Relaxed crystal structures

PSO2F5 (P1), relaxed in r2SCAN+D4:
{"group": "P1", "cell": {"a": 4.651, "b": 6.01, "c": 4.722, "alpha": 90.66, "beta": 81.41, "gamma": 90.62}, "sites": [["P", "1a", 0, 0, 0], ["S", "1a", 0.3583, 0.459, 0.4407], ["O", "1a", 0.282, 0.3399, 0.1948], ["O", "1a", 0.6485, 0.5478, 0.4169], ["F", "1a", 0.8431, 0.8048, 0.8784], ["F", "1a", 0.8632, 0.2052, 0.8707], ["F", "1a", 0.2702, 0.0252, 0.7564], ["F", "1a", 0.2088, 0.8767, 0.1792], ["F", "1a", 0.7932, 0.0446, 0.2888]]}

P3O2F11 (P1), no spin, relaxed in r2SCAN+D4:
{"group": "P1", "cell": {"a": 5.047, "b": 4.683, "c": 11.099, "alpha": 85.85, "beta": 108.08, "gamma": 115.82}, "sites": [["P", "1a", 0, 0, 0], ["P", "1a", 0.5995, 0.4947, 0.2654], ["P", "1a", 0.3315, 0.3895, 0.6285], ["O", "1a", 0.476, 0.3958, 0.1315], ["O", "1a", 0.5378, 0.6706, 0.5844], ["F", "1a", 0.6928, 0.7436, 0.9152], ["F", "1a", 0.8741, 0.0883, 0.0992], ["F", "1a", 1.1056, 0.7861, 0.1019], ["F", "1a", -0.0007, 0.302, 0.9301], ["F", "1a", 0.225, 0.9926, 0.931], ["F", "1a", -0.0693, 0.5403, 0.3306], ["F", "1a", 0.6172, 0.8098, 0.303], ["F", "1a", 0.4264, 0.2688, 0.3499], ["F", "1a", 0.1015, 0.1192, 0.5263], ["F", "1a", 0.1154, 0.4332, 0.6878], ["F", "1a", 0.4782, 1.2153, 0.7275]]}

P3O2Cl2F9 (P1), relaxed in r2SCAN+D4:
{"group": "P1", "cell": {"a": 5.363, "b": 4.968, "c": 10.884, "alpha": 96.68, "beta": 112.88, "gamma": 88.91}, "sites": [["P", "1a", 0, 0, 0], ["P", "1a", 0.4642, 0.3674, 0.2087], ["P", "1a", -0.0139, 0.4097, 0.6162], ["O", "1a", 0.2671, 0.2874, 0.0702], ["O", "1a", 0.9898, 0.5295, 0.5013], ["F", "1a", 0.7803, 0.7653, 0.9433], ["F", "1a", 0.8138, 0.2027, 0.049], ["F", "1a", 0.1265, 0.9034, 0.1485], ["F", "1a", -0.0926, 0.1321, 0.864], ["F", "1a", 0.2222, -0.1657, 0.9636], ["F", "1a", 0.6664, 0.1501, 0.2648], ["F", "1a", 0.6405, 0.6024, 0.2096], ["F", "1a", -0.1888, 0.1476, 0.5788], ["F", "1a", -0.1473, 0.5837, 0.698], ["Cl", "1a", 0.3114, 0.4696, 0.3418], ["Cl", "1a", 0.3356, 0.3145, 0.7474]]}

P3O2F11 (P1), no spin, relaxed in r2SCAN+D4:
{"group": "P1", "cell": {"a": 5.131, "b": 4.976, "c": 10.76, "alpha": 94.08, "beta": 120, "gamma": 88.98}, "sites": [["P", "1a", 0, 0, 0], ["P", "1a", 0.5365, 0.3719, 0.2187], ["P", "1a", 0.0152, 0.425, 0.641], ["O", "1a", 0.2885, 0.2998, 0.0728], ["O", "1a", 1.0737, 0.5409, 0.5377], ["F", "1a", 0.769, 0.7597, 0.9435], ["F", "1a", 0.8124, 0.1918, 0.0498], ["F", "1a", 0.1849, 0.9029, 0.1624], ["F", "1a", -0.1422, 0.1371, 0.8528], ["F", "1a", 0.2342, -0.15, 0.966], ["F", "1a", 0.7586, 0.1528, 0.2903], ["F", "1a", 0.724, 0.6047, 0.2229], ["F", "1a", -0.1445, 0.1486, 0.5921], ["F", "1a", -0.189, 0.5846, 0.6827], ["F", "1a", 0.4345, 0.4553, 0.3255], ["F", "1a", 0.2862, 0.3733, 0.7859]]}

P3O2F11 (P1), relaxed in r2SCAN+D4:
{"group": "P1", "cell": {"a": 5.019, "b": 4.693, "c": 11.08, "alpha": 86.7, "beta": 107.58, "gamma": 115.48}, "sites": [["P", "1a", 0, 0, 0], ["P", "1a", 0.5987, 0.4967, 0.2647], ["P", "1a", 0.3329, 0.3956, 0.6289], ["O", "1a", 0.475, 0.3979, 0.1305], ["O", "1a", 0.5415, 0.6734, 0.5855], ["F", "1a", 0.6929, 0.7422, 0.9157], ["F", "1a", 0.8731, 0.0903, 0.0997], ["F", "1a", 0.1078, 0.7901, 0.1017], ["F", "1a", 0.9966, 0.2981, 0.9301], ["F", "1a", 0.2256, 0.9906, 0.9303], ["F", "1a", 0.9304, 0.5412, 0.3291], ["F", "1a", 0.6165, 0.8112, 0.3038], ["F", "1a", 0.4249, 0.2726, 0.3487], ["F", "1a", 0.1001, 0.1275, 0.5259], ["F", "1a", 0.1184, 0.4436, 0.6896], ["F", "1a", 0.4771, 0.2194, 0.7263]]}

PSOF7 (P1), no spin, relaxed in r2SCAN+D4:
{"group": "P1", "cell": {"a": 5.196, "b": 5.58, "c": 6.737, "alpha": 54.89, "beta": 108.55, "gamma": 113.44}, "sites": [["P", "1a", 0, 0, 0], ["S", "1a", 0.3994, 0.2588, 0.4036], ["O", "1a", 0.2026, 0.2966, 0.188], ["F", "1a", 0.66, 1.2072, 0.3718], ["F", "1a", 0.2921, -0.0864, 0.6102], ["F", "1a", 0.8627, 0.8062, 0.8793], ["F", "1a", 0.7621, -0.1306, 0.1632], ["F", "1a", 0.1687, 0.7828, 0.2334], ["F", "1a", 0.875, 0.2794, 0.8086], ["F", "1a", 0.2815, 1.1933, 0.8776]]}

PSOF7 (P-1), no spin, relaxed in r2SCAN+D4:
{"group": "P-1", "cell": {"a": 5.058, "b": 5.594, "c": 10.382, "alpha": 91.18, "beta": 90.39, "gamma": 90.4}, "sites": [["P", "2i", 0.7656, 0.2583, 0.1685], ["S", "2i", 0.2795, 0.8134, 0.3702], ["O", "2i", 0.1718, 0.7567, 0.2462], ["F", "2i", 0.5951, 0.7814, 0.3587], ["F", "2i", 0.2477, 0.5786, 0.4534], ["F", "2i", 0.6703, 1.0211, 0.1061], ["F", "2i", 0.5117, 0.2589, 0.2596], ["F", "2i", -0.0577, 0.255, 0.2905], ["F", "2i", 0.6751, 0.4957, 0.1117], ["F", "2i", 0.0188, 0.258, 0.081]]}

PSOF7 (P1), relaxed in r2SCAN+D4:
{"group": "P1", "cell": {"a": 5.224, "b": 5.584, "c": 6.694, "alpha": 54.51, "beta": 108.47, "gamma": 113.23}, "sites": [["P", "1a", 0, 0, 0], ["S", "1a", 0.3979, 0.2558, 0.4043], ["O", "1a", 0.1974, 0.2916, 0.1901], ["F", "1a", 0.6553, 0.2079, 0.3663], ["F", "1a", 0.2977, 0.9094, 0.6159], ["F", "1a", 0.866, 0.8092, 0.877], ["F", "1a", 0.7612, 0.8677, 0.1632], ["F", "1a", 0.1659, 0.7791, 0.2366], ["F", "1a", 0.8766, 0.2818, 0.8058], ["F", "1a", 0.2808, 0.1934, 0.8778]]}

PSOF7 (P1), relaxed in r2SCAN:
{"group": "P1", "cell": {"a": 5.262, "b": 5.749, "c": 6.984, "alpha": 57.45, "beta": 109.68, "gamma": 114.34}, "sites": [["P", "1a", 0, 0, 0], ["S", "1a", 0.4073, 0.2841, 0.4031], ["O", "1a", 0.2133, 0.3086, 0.1959], ["F", "1a", 0.6703, 0.2332, 0.3821], ["F", "1a", 0.2991, 0.96, 0.5925], ["F", "1a", 0.8636, 0.8095, 0.8798], ["F", "1a", 0.7684, 0.8755, 0.1541], ["F", "1a", 0.1774, 0.8106, 0.2188], ["F", "1a", 0.8716, 0.2587, 0.8275], ["F", "1a", 0.2778, 0.1902, 0.8889]]}
